Relaxed structures: Fm-3m LiCl(100) on R-3m RbLuSe2(0001)

9 cells of LiCl(100) on 8 of RbLuSe2(0001), with [01-3] along [11-20]; the film is strained by +3.9% and −3.0% in the plane and +0.1% along its normal. The learned potential PET-MAD placed the film on the substrate, for up to three pairs of terminations. DFT then relaxed up to 6 Å on each side of the interface, with the rest of the substrate held and the rest of the film rigid, and the same atoms of each slab alone.

The interface (72 Cl, 72 Li, 24 Lu, 24 Rb and 48 Se atoms), relaxed in r2SCAN+rVV10:
240
Lattice="4.111 -7.1204 0 14.3884 3.5602 0 0 0 57.6" pbc="T T F"
Rb 6.142 -3.575 6.806
Rb 14.364 -3.575 6.806
Rb 4.087 -0.015 6.806
Rb 12.308 -0.015 6.806
Se 4.092 -4.754 8.938
Se 12.314 -4.754 8.938
Se 8.234 -4.737 8.935
Se 2.037 -1.194 8.938
Se 6.178 -1.177 8.935
Se 10.258 -1.193 8.938
Se 14.4 -1.177 8.935
Se 12.345 2.383 8.935
Lu 6.144 -5.943 10.478
Lu 4.088 -2.383 10.478
Lu 8.234 -2.365 10.471
Lu 12.31 -2.383 10.478
Lu 16.456 -2.365 10.471
Lu 6.179 1.195 10.471
Lu 10.255 1.177 10.478
Lu 14.401 1.195 10.471
Se 6.17 -3.555 12.019
Se 10.271 -3.561 12.024
Se 14.391 -3.555 12.019
Se 4.114 0.005 12.019
Se 8.216 -0.001 12.024
Se 12.336 0.005 12.019
Se 16.438 -0.001 12.024
Se 14.382 3.559 12.024
Rb 4.111 -4.747 14.38
Rb 8.222 -4.747 14.38
Rb 12.333 -4.747 14.38
Rb 2.055 -1.187 14.38
Rb 6.166 -1.187 14.38
Rb 10.277 -1.187 14.38
Rb 14.388 -1.187 14.38
Rb 12.333 2.373 14.38
Se 6.166 -5.934 16.8
Se 4.111 -2.373 16.8
Se 8.222 -2.373 16.8
Se 12.333 -2.373 16.8
Se 16.444 -2.374 16.8
Se 6.166 1.187 16.8
Se 10.277 1.187 16.8
Se 14.388 1.187 16.8
Lu 2.055 -3.56 18.325
Lu 6.166 -3.56 18.325
Lu 10.277 -3.56 18.325
Lu 14.388 -3.56 18.325
Lu 0 0 18.325
Lu 4.111 0 18.325
Lu 8.222 0 18.325
Lu 12.333 0 18.325
Se 4.111 -4.747 19.85
Se 8.222 -4.747 19.85
Se 12.333 -4.747 19.85
Se 2.055 -1.187 19.85
Se 6.166 -1.187 19.85
Se 10.277 -1.187 19.85
Se 14.388 -1.187 19.85
Se 12.333 2.373 19.85
Rb 6.166 -5.934 22.269
Rb 4.111 -2.373 22.269
Rb 8.222 -2.373 22.269
Rb 12.333 -2.373 22.269
Rb 16.444 -2.374 22.269
Rb 6.166 1.187 22.269
Rb 10.277 1.187 22.269
Rb 14.388 1.187 22.269
Se 2.059 -3.563 24.683
Se 6.165 -3.565 24.704
Se 10.279 -3.564 24.684
Se 14.386 -3.565 24.701
Se 0.002 -0.002 24.683
Se 4.112 -0.003 24.704
Se 8.224 -0.003 24.683
Se 12.333 -0.005 24.703
Lu 4.09 -4.764 26.209
Lu 12.311 -4.765 26.207
Lu 8.242 -4.737 26.224
Lu 2.036 -1.201 26.206
Lu 6.19 -1.179 26.223
Lu 10.257 -1.203 26.206
Lu 14.411 -1.18 26.219
Lu 12.352 2.382 26.219
Se 6.141 -5.956 27.729
Se 4.086 -2.391 27.727
Se 12.309 -2.397 27.722
Se 10.252 1.17 27.724
Se 14.412 1.195 27.75
Se 8.249 -2.362 27.754
Se 16.465 -2.366 27.753
Se 6.188 1.194 27.76
Rb 6.16 -3.568 29.79
Rb 14.375 -3.566 29.808
Rb 4.102 -0.007 29.809
Rb 12.331 -0.008 29.785
Cl 5.911 -5.491 32.821
Cl 5.581 -1.915 32.838
Cl 12.943 -1.921 32.826
Cl 9.502 -5.516 32.861
Li 11.205 -3.707 32.897
Cl 16.577 -1.953 32.872
Cl 1.976 -1.925 32.881
Cl 9.273 -1.94 32.874
Li 7.391 -0.179 32.9
Cl 9.089 1.643 32.86
Cl 12.676 1.624 32.865
Li 14.44 3.404 32.859
Li 3.824 -3.674 32.99
Li 14.736 -0.202 33
Li 7.703 -3.798 33.088
Li 3.67 -0.168 33.149
Li 10.921 -0.144 33.086
Li 14.958 -3.773 33.151
Li 5.832 -5.483 35.39
Li 9.556 -5.522 35.41
Cl 3.921 -3.718 35.446
Cl 11.23 -3.717 35.431
Li 16.616 -1.951 35.404
Li 1.948 -1.924 35.408
Li 5.638 -1.944 35.396
Li 9.28 -1.938 35.4
Li 12.927 -1.934 35.397
Cl 7.342 -0.16 35.432
Li 9.022 1.64 35.401
Li 12.743 1.606 35.411
Cl 14.425 3.405 35.427
Cl 7.566 -3.72 35.473
Cl 14.875 -3.716 35.499
Cl 3.69 -0.155 35.5
Cl 11 -0.157 35.476
Cl 14.646 -0.161 35.452
Cl 5.858 -5.499 37.988
Cl 9.512 -5.499 37.988
Li 3.917 -3.719 37.988
Li 7.571 -3.719 37.988
Li 11.225 -3.719 37.988
Li 14.879 -3.719 37.988
Cl 1.976 -1.939 37.988
Cl 5.63 -1.939 37.988
Cl 9.284 -1.939 37.988
Cl 12.938 -1.939 37.988
Cl 16.592 -1.939 37.988
Li 3.688 -0.159 37.988
Li 7.343 -0.159 37.988
Li 10.997 -0.159 37.988
Li 14.651 -0.159 37.988
Cl 9.056 1.621 37.988
Cl 12.71 1.621 37.988
Li 14.423 3.401 37.988
Li 5.858 -5.499 40.532
Li 9.512 -5.499 40.532
Cl 3.917 -3.719 40.532
Cl 7.571 -3.719 40.532
Cl 11.225 -3.719 40.532
Cl 14.879 -3.719 40.532
Li 1.976 -1.939 40.532
Li 5.63 -1.939 40.532
Li 9.284 -1.939 40.532
Li 12.938 -1.939 40.532
Li 16.592 -1.939 40.532
Cl 3.688 -0.159 40.532
Cl 7.343 -0.159 40.532
Cl 10.997 -0.159 40.532
Cl 14.651 -0.159 40.532
Li 9.056 1.621 40.532
Li 12.71 1.621 40.532
Cl 14.423 3.401 40.532
Cl 5.858 -5.499 43.077
Cl 9.512 -5.499 43.077
Li 3.917 -3.719 43.077
Li 7.571 -3.719 43.077
Li 11.225 -3.719 43.077
Li 14.879 -3.719 43.077
Cl 1.976 -1.939 43.077
Cl 5.63 -1.939 43.077
Cl 9.284 -1.939 43.077
Cl 12.938 -1.939 43.077
Cl 16.592 -1.939 43.077
Li 3.688 -0.159 43.077
Li 7.343 -0.159 43.077
Li 10.997 -0.159 43.077
Li 14.651 -0.159 43.077
Cl 9.056 1.621 43.077
Cl 12.71 1.621 43.077
Li 14.423 3.401 43.077
Li 5.858 -5.499 45.621
Li 9.512 -5.499 45.621
Cl 3.917 -3.719 45.621
Cl 7.571 -3.719 45.621
Cl 11.225 -3.719 45.621
Cl 14.879 -3.719 45.621
Li 1.976 -1.939 45.621
Li 5.63 -1.939 45.621
Li 9.284 -1.939 45.621
Li 12.938 -1.939 45.621
Li 16.592 -1.939 45.621
Cl 3.688 -0.159 45.621
Cl 7.343 -0.159 45.621
Cl 10.997 -0.159 45.621
Cl 14.651 -0.159 45.621
Li 9.056 1.621 45.621
Li 12.71 1.621 45.621
Cl 14.423 3.401 45.621
Cl 5.858 -5.501 48.138
Cl 9.513 -5.501 48.138
Cl 1.976 -1.941 48.138
Cl 5.63 -1.941 48.138
Cl 9.284 -1.941 48.138
Cl 12.938 -1.941 48.138
Cl 16.593 -1.941 48.138
Cl 9.056 1.619 48.138
Cl 12.71 1.619 48.138
Li 3.924 -3.718 48.203
Li 7.579 -3.718 48.203
Li 11.233 -3.718 48.203
Li 14.887 -3.718 48.203
Li 3.696 -0.157 48.203
Li 7.35 -0.157 48.203
Li 11.004 -0.157 48.203
Li 14.659 -0.157 48.203
Li 14.43 3.403 48.203
Li 5.859 -5.498 50.565
Li 9.513 -5.498 50.565
Li 1.976 -1.938 50.565
Li 5.631 -1.938 50.565
Li 9.285 -1.938 50.565
Li 12.939 -1.938 50.565
Li 16.593 -1.938 50.565
Li 9.056 1.622 50.565
Li 12.711 1.622 50.565
Cl 3.92 -3.724 50.745
Cl 7.574 -3.724 50.745
Cl 11.229 -3.724 50.745
Cl 14.883 -3.724 50.745
Cl 3.692 -0.164 50.745
Cl 7.346 -0.164 50.745
Cl 11 -0.164 50.745
Cl 14.654 -0.164 50.745
Cl 14.426 3.397 50.745

The strained slab of Fm-3m LiCl(100) alone (72 Cl and 72 Li atoms), relaxed in r2SCAN+rVV10:
144
Lattice="4.111 -7.1204 0 14.3884 3.5602 0 0 0 32" pbc="T T F"
Cl 5.858 -5.514 7.061
Cl 9.513 -5.514 7.062
Cl 1.978 -1.95 7.063
Cl 5.631 -1.954 7.063
Cl 9.288 -1.955 7.062
Cl 12.945 -1.958 7.062
Cl 16.59 -1.952 7.062
Cl 9.055 1.605 7.061
Cl 12.716 1.601 7.061
Li 3.912 -3.733 7.249
Li 14.848 -3.693 7.25
Li 3.676 -0.159 7.25
Li 7.319 -0.151 7.249
Li 7.561 -3.721 7.25
Li 11.21 -3.715 7.254
Li 14.64 -0.165 7.252
Li 10.978 -0.15 7.252
Li 14.425 3.378 7.253
Li 5.855 -5.509 9.589
Li 9.507 -5.504 9.596
Li 1.988 -1.961 9.587
Li 16.597 -1.958 9.594
Li 5.63 -1.946 9.589
Li 9.277 -1.939 9.585
Li 12.936 -1.947 9.601
Li 9.054 1.616 9.585
Li 12.713 1.61 9.584
Cl 3.916 -3.729 9.666
Cl 7.572 -3.731 9.666
Cl 11.226 -3.732 9.667
Cl 14.878 -3.731 9.668
Cl 3.69 -0.171 9.666
Cl 7.344 -0.172 9.664
Cl 11 -0.172 9.667
Cl 14.65 -0.169 9.668
Cl 14.423 3.393 9.668
Cl 5.857 -5.509 12.183
Cl 9.511 -5.508 12.183
Li 3.915 -3.728 12.183
Li 7.569 -3.728 12.183
Li 11.224 -3.728 12.183
Li 14.878 -3.728 12.183
Cl 1.974 -1.948 12.183
Cl 5.628 -1.948 12.183
Cl 9.282 -1.948 12.183
Cl 12.937 -1.948 12.183
Cl 16.591 -1.948 12.183
Li 3.687 -0.168 12.183
Li 7.341 -0.168 12.183
Li 10.995 -0.168 12.183
Li 14.649 -0.168 12.183
Cl 9.054 1.612 12.183
Cl 12.708 1.612 12.183
Li 14.421 3.392 12.183
Li 5.857 -5.509 14.727
Li 9.511 -5.508 14.727
Cl 3.915 -3.728 14.727
Cl 7.569 -3.728 14.727
Cl 11.224 -3.728 14.727
Cl 14.878 -3.728 14.727
Li 1.974 -1.948 14.727
Li 5.628 -1.948 14.727
Li 9.282 -1.948 14.727
Li 12.937 -1.948 14.727
Li 16.591 -1.948 14.727
Cl 3.687 -0.168 14.727
Cl 7.341 -0.168 14.727
Cl 10.995 -0.168 14.727
Cl 14.649 -0.168 14.727
Li 9.054 1.612 14.727
Li 12.708 1.612 14.727
Cl 14.421 3.392 14.727
Cl 5.857 -5.509 17.271
Cl 9.511 -5.508 17.271
Li 3.915 -3.728 17.271
Li 7.569 -3.728 17.271
Li 11.224 -3.728 17.271
Li 14.878 -3.728 17.271
Cl 1.974 -1.948 17.271
Cl 5.628 -1.948 17.271
Cl 9.282 -1.948 17.271
Cl 12.937 -1.948 17.271
Cl 16.591 -1.948 17.271
Li 3.687 -0.168 17.271
Li 7.341 -0.168 17.271
Li 10.995 -0.168 17.271
Li 14.649 -0.168 17.271
Cl 9.054 1.612 17.271
Cl 12.708 1.612 17.271
Li 14.421 3.392 17.271
Li 5.857 -5.509 19.815
Li 9.511 -5.508 19.815
Cl 3.915 -3.728 19.815
Cl 7.569 -3.728 19.815
Cl 11.224 -3.728 19.815
Cl 14.878 -3.728 19.815
Li 1.974 -1.948 19.815
Li 5.628 -1.948 19.815
Li 9.282 -1.948 19.815
Li 12.937 -1.948 19.815
Li 16.591 -1.948 19.815
Cl 3.687 -0.168 19.815
Cl 7.341 -0.168 19.815
Cl 10.995 -0.168 19.815
Cl 14.649 -0.168 19.815
Li 9.054 1.612 19.815
Li 12.708 1.612 19.815
Cl 14.421 3.392 19.815
Cl 5.857 -5.511 22.332
Cl 9.511 -5.511 22.332
Cl 1.974 -1.95 22.332
Cl 5.628 -1.95 22.332
Cl 9.283 -1.95 22.332
Cl 12.937 -1.95 22.332
Cl 16.591 -1.95 22.332
Cl 9.054 1.61 22.332
Cl 12.709 1.61 22.332
Li 3.923 -3.727 22.398
Li 7.577 -3.727 22.398
Li 11.231 -3.727 22.398
Li 14.885 -3.727 22.398
Li 3.694 -0.166 22.398
Li 7.349 -0.167 22.398
Li 11.003 -0.166 22.398
Li 14.657 -0.166 22.398
Li 14.429 3.394 22.398
Li 5.858 -5.508 24.759
Li 9.512 -5.508 24.759
Li 1.975 -1.947 24.759
Li 5.629 -1.947 24.759
Li 9.283 -1.947 24.759
Li 12.938 -1.947 24.759
Li 16.592 -1.947 24.759
Li 9.055 1.613 24.759
Li 12.709 1.613 24.759
Cl 3.919 -3.733 24.939
Cl 7.573 -3.733 24.939
Cl 11.227 -3.733 24.939
Cl 14.881 -3.733 24.939
Cl 3.69 -0.173 24.939
Cl 7.345 -0.173 24.939
Cl 10.999 -0.173 24.939
Cl 14.653 -0.173 24.939
Cl 14.425 3.388 24.939
